Relaxed point defects in CaGa4 (C2/m)

Each is one defect in a periodic cell, named by the atoms that it adds and removes. Nearby atoms may have rearranged, and its site needn't be the most stable one. Unless it was free, the lattice is the bulk crystal's, which may come from another functional.

One interstitial H atom (Ca2Ga8H), relaxed in r2SCAN with the lattice free:
11
Lattice="6.2922 -0.5323 -0.0208 -12.8145 1.186 -10.3511 18.9596 1.4242 15.4966" pbc="T T T"
Ga -6.566 0.717 -6.38
Ga -0.282 0.268 -3.94
Ga 3.048 -0.139 -1.266
Ca 6.259 -0.436 -0.028
H 7.412 1.235 1.231
Ga 8.074 0.601 2.643
Ga 4.612 1.227 2.671
Ga 9.403 2.216 6.306
Ga 10.964 0.703 7.629
Ga 14.143 0.36 7.87
Ca 15.632 1.713 10.46
